Relaxed structures: Fm-3m PbS(110) on Aea2 Si2CN4(100)

4 cells of PbS(110) on 3 of Si2CN4(100), with [1-12] along [011]; the film is strained by +1.5% and −0.4% in the plane and −0.6% along its normal. The learned potential PET-MAD placed the film on the substrate, for up to three pairs of terminations. DFT then relaxed up to 6 Å on each side of the interface, with the rest of the substrate held and the rest of the film rigid, and the same atoms of each slab alone.

The interface (21 C, 84 N, 44 Pb, 44 S and 42 Si atoms), relaxed in r2SCAN+rVV10:
235
Lattice="-2.4176 6.9684 0 -12.0878 -6.9684 0 0 0 53.76" pbc="T T F"
N -12.821 -4.288 6.6
N -7.986 -4.288 6.6
N -5.568 2.68 6.6
N -12.619 0.836 7.025
N -7.784 0.836 7.025
N -2.949 0.836 7.025
Si -9.476 -4.636 7.094
N -12.24 -1.544 7.086
N -7.405 -1.544 7.086
C -12.375 -0.365 7.056
C -7.54 -0.365 7.056
C -2.705 -0.365 7.056
Si -7.058 2.332 7.094
Si -2.223 2.332 7.094
N -4.987 5.425 7.086
Si -12.109 -3.179 7.616
Si -7.274 -3.179 7.616
Si -4.857 3.79 7.616
N -10.425 -3.472 7.892
N -8.007 3.497 7.892
N -3.172 3.497 7.892
N -12.825 -3.228 9.231
N -7.99 -3.228 9.231
N -5.573 3.741 9.231
Si -9.669 -2.867 9.35
Si -7.252 4.102 9.35
Si -2.417 4.102 9.35
N -9.941 -1.205 9.534
N -5.106 -1.205 9.534
N -2.688 5.763 9.534
C -9.887 -0.038 9.833
C -5.052 -0.038 9.833
C -0.217 -0.038 9.833
N -12.316 -5.837 10.119
N -9.898 1.131 10.119
N -5.063 1.131 10.119
Si -12.084 -4.181 10.459
Si -9.666 2.788 10.459
Si -4.831 2.788 10.459
N -10.416 -3.779 10.618
N -7.999 3.19 10.618
N -3.163 3.19 10.618
N -12.825 -3.801 11.969
N -7.989 -3.801 11.969
N -5.572 3.167 11.969
Si -9.665 -4.153 12.124
Si -7.247 2.816 12.124
Si -2.412 2.816 12.124
N -12.362 1.196 12.508
N -7.527 1.196 12.508
N -2.692 1.196 12.508
C -12.33 0 12.649
C -7.495 0 12.649
C -2.66 0 12.649
N -12.362 -1.196 12.791
N -7.527 -1.196 12.791
N -2.692 -1.196 12.791
Si -12.082 -2.816 13.175
Si -7.247 -2.816 13.175
Si -4.83 4.153 13.175
N -10.407 -3.167 13.33
N -5.572 -3.167 13.33
N -3.154 3.801 13.33
N -12.825 -3.167 14.693
N -7.989 -3.167 14.693
N -5.572 3.801 14.693
Si -9.665 -2.816 14.847
Si -7.247 4.153 14.847
Si -2.412 4.153 14.847
N -9.944 -1.196 15.232
N -5.109 -1.196 15.232
N -2.692 5.772 15.232
C -9.913 0 15.373
C -5.077 0 15.373
C -0.242 0 15.373
N -12.362 -5.772 15.514
N -9.944 1.196 15.514
N -5.109 1.196 15.514
Si -12.082 -4.153 15.899
Si -7.247 -4.153 15.899
Si -4.83 2.816 15.899
N -10.407 -3.801 16.053
N -7.989 3.167 16.053
N -3.154 3.167 16.053
N -12.825 -3.801 17.416
N -7.989 -3.801 17.416
N -5.572 3.167 17.416
Si -9.665 -4.153 17.571
Si -7.247 2.816 17.571
Si -2.412 2.816 17.571
N -12.362 1.196 17.955
N -7.527 1.196 17.955
N -2.692 1.196 17.955
C -12.33 0 18.096
C -7.495 0 18.096
C -2.66 0 18.096
N -12.362 -1.196 18.238
N -7.527 -1.196 18.238
N -2.692 -1.196 18.238
Si -12.082 -2.816 18.622
Si -7.247 -2.816 18.622
Si -4.83 4.153 18.622
N -10.407 -3.167 18.776
N -5.572 -3.167 18.776
N -3.154 3.801 18.776
N -5.585 3.745 20.1
N -12.807 -3.153 20.151
N -7.998 -3.166 20.168
Si -9.671 -2.758 20.301
Si -7.268 4.066 20.305
Si -2.391 4.192 20.274
N -9.879 -1.094 20.556
N -2.692 5.823 20.676
N -5.143 -1.295 20.766
C -5.043 -0.098 20.798
N -4.996 1.105 20.844
C -0.198 0.045 20.897
C -9.989 0.058 20.886
N -12.272 -5.741 21.132
N -10.152 1.208 21.22
Si -4.76 2.723 21.209
Si -12.081 -4.068 21.439
N -3.113 3.131 21.415
Si -7.321 -4.126 21.45
N -8.025 3.039 21.462
N -10.412 -3.631 21.607
N -5.558 3.173 22.681
N -12.888 -3.638 22.919
Si -7.18 2.676 22.921
N -7.981 -3.654 23.017
Si -2.502 3.085 23.055
Si -9.695 -3.927 23.184
N -7.182 0.981 23.187
N -3.144 -0.963 23.378
Si -4.806 4.515 23.38
N -10.032 -5.58 23.532
N -12.14 -1.003 23.461
C -12.27 0.193 23.492
C -2.917 0.248 23.453
C -7.178 -0.137 23.634
N -2.765 1.426 23.564
N -3.313 4.276 23.923
Si -12.139 -2.586 24.1
N -7.226 -1.239 24.136
Si -6.939 -2.932 24.25
N -7.768 3.513 24.227
N -10.528 -3.093 24.435
S -13.276 -2.818 25.895
Pb -11.408 -4.935 26.13
Pb -9.588 -1.535 26.164
S -7.384 -3.36 26.319
Pb -7.249 2.255 26.276
Pb -2.272 -1.206 26.519
S -4.522 0.314 26.468
S -11.633 0.327 26.696
S -5.827 3.835 28.176
S -10.543 -3.213 28.285
Pb -12.913 -1.406 28.314
Pb -5.828 -1.261 28.326
Pb -3.398 2.018 28.299
S -0.964 0.329 28.39
S -8.171 0.347 28.482
Pb -10.631 1.926 28.599
S -4.505 0.405 30.354
Pb -11.856 -4.85 30.529
Pb -9.321 -1.422 30.492
Pb -7.02 2.09 30.509
Pb -4.484 5.562 30.55
S -6.92 -3.089 30.64
S -11.826 0.29 30.577
S -2.141 3.781 30.625
S -10.589 -3.153 32.594
Pb -13.007 -1.411 32.594
Pb -5.754 -1.411 32.594
S -8.172 0.332 32.594
S -0.919 0.331 32.594
Pb -10.589 2.074 32.594
Pb -3.337 2.074 32.594
S -5.754 3.816 32.594
Pb -11.798 -4.895 34.683
S -6.963 -3.153 34.683
Pb -9.381 -1.411 34.683
S -11.798 0.331 34.683
S -4.545 0.332 34.683
Pb -6.963 2.074 34.683
S -2.128 3.816 34.683
Pb -4.545 5.558 34.683
S -10.589 -3.153 36.773
Pb -13.007 -1.411 36.773
Pb -5.754 -1.411 36.773
S -8.172 0.332 36.773
S -0.919 0.331 36.773
Pb -10.589 2.074 36.773
Pb -3.337 2.074 36.773
S -5.754 3.816 36.773
Pb -11.798 -4.895 38.862
S -6.963 -3.153 38.862
Pb -9.381 -1.411 38.862
S -11.798 0.331 38.862
S -4.545 0.332 38.862
Pb -6.963 2.074 38.862
S -2.128 3.816 38.862
Pb -4.545 5.558 38.862
S -10.589 -3.153 40.952
Pb -13.007 -1.411 40.952
Pb -5.754 -1.411 40.952
S -8.172 0.332 40.952
S -0.919 0.331 40.952
Pb -10.589 2.074 40.952
Pb -3.337 2.074 40.952
S -5.754 3.816 40.952
S -6.875 -3.228 42.935
S -11.71 0.256 42.935
S -4.457 0.256 42.935
S -2.039 3.74 42.935
Pb -11.87 -4.834 42.965
Pb -9.453 -1.35 42.965
Pb -7.035 2.134 42.965
Pb -4.617 5.618 42.965
S -10.62 -3.12 45.316
Pb -13.05 -1.384 45.254
Pb -5.798 -1.384 45.254
S -8.202 0.364 45.316
S -0.949 0.364 45.316
Pb -10.633 2.1 45.254
Pb -3.38 2.1 45.254
S -5.785 3.848 45.316
S -6.902 -3.213 47.084
S -11.737 0.271 47.084
S -4.485 0.271 47.084
S -2.067 3.756 47.084
Pb -11.981 -4.747 47.151
Pb -9.563 -1.263 47.151
Pb -2.31 -1.263 47.151
Pb -7.146 2.221 47.151

The strained slab of Fm-3m PbS(110) alone (44 Pb and 44 S atoms), relaxed in r2SCAN+rVV10:
88
Lattice="-2.4176 6.9684 0 -12.0878 -6.9684 0 0 0 34.56" pbc="T T F"
Pb -12.022 -4.745 6.923
Pb -9.605 -1.261 6.923
Pb -2.352 -1.26 6.922
Pb -7.188 2.224 6.922
S -6.946 -3.208 6.987
S -11.781 0.275 6.987
S -4.527 0.275 6.988
S -2.11 3.759 6.986
S -10.652 -3.119 8.744
S -8.234 0.365 8.744
S -0.981 0.365 8.744
S -5.817 3.85 8.743
Pb -13.104 -1.373 8.809
Pb -5.852 -1.372 8.808
Pb -10.687 2.112 8.807
Pb -3.434 2.112 8.809
Pb -11.9 -4.837 11.096
S -6.894 -3.243 11.122
Pb -9.481 -1.353 11.096
S -11.729 0.243 11.121
S -4.477 0.242 11.122
Pb -7.063 2.131 11.096
S -2.06 3.727 11.122
Pb -4.646 5.616 11.096
S -10.615 -3.16 13.104
Pb -13.032 -1.418 13.104
Pb -5.78 -1.418 13.104
S -8.197 0.324 13.104
S -0.945 0.324 13.104
Pb -10.615 2.066 13.104
Pb -3.362 2.066 13.104
S -5.78 3.808 13.104
Pb -11.824 -4.902 15.193
S -6.988 -3.16 15.193
Pb -9.406 -1.418 15.193
S -11.824 0.324 15.193
S -4.571 0.324 15.193
Pb -6.988 2.066 15.193
S -2.153 3.808 15.193
Pb -4.571 5.55 15.193
S -10.615 -3.16 17.283
Pb -13.032 -1.418 17.283
Pb -5.78 -1.418 17.283
S -8.197 0.324 17.283
S -0.945 0.324 17.283
Pb -10.615 2.066 17.283
Pb -3.362 2.066 17.283
S -5.78 3.808 17.283
Pb -11.824 -4.902 19.372
S -6.988 -3.16 19.372
Pb -9.406 -1.418 19.372
S -11.824 0.324 19.372
S -4.571 0.324 19.372
Pb -6.988 2.066 19.372
S -2.153 3.808 19.372
Pb -4.571 5.55 19.372
S -10.615 -3.16 21.462
Pb -13.032 -1.418 21.462
Pb -5.78 -1.418 21.462
S -8.197 0.324 21.462
S -0.945 0.324 21.462
Pb -10.615 2.066 21.462
Pb -3.362 2.066 21.462
S -5.78 3.808 21.462
S -6.9 -3.236 23.445
S -11.735 0.248 23.445
S -4.482 0.248 23.445
S -2.065 3.732 23.445
Pb -11.895 -4.842 23.475
Pb -9.478 -1.358 23.475
Pb -7.06 2.126 23.475
Pb -4.643 5.611 23.475
S -10.645 -3.128 25.826
Pb -13.076 -1.392 25.764
Pb -5.823 -1.392 25.764
S -8.227 0.356 25.826
S -0.975 0.356 25.826
Pb -10.658 2.092 25.764
Pb -3.406 2.092 25.764
S -5.81 3.841 25.826
S -6.928 -3.22 27.594
S -11.763 0.264 27.594
S -4.51 0.264 27.594
S -2.092 3.748 27.594
Pb -12.006 -4.755 27.661
Pb -9.588 -1.271 27.661
Pb -2.336 -1.271 27.661
Pb -7.171 2.213 27.661
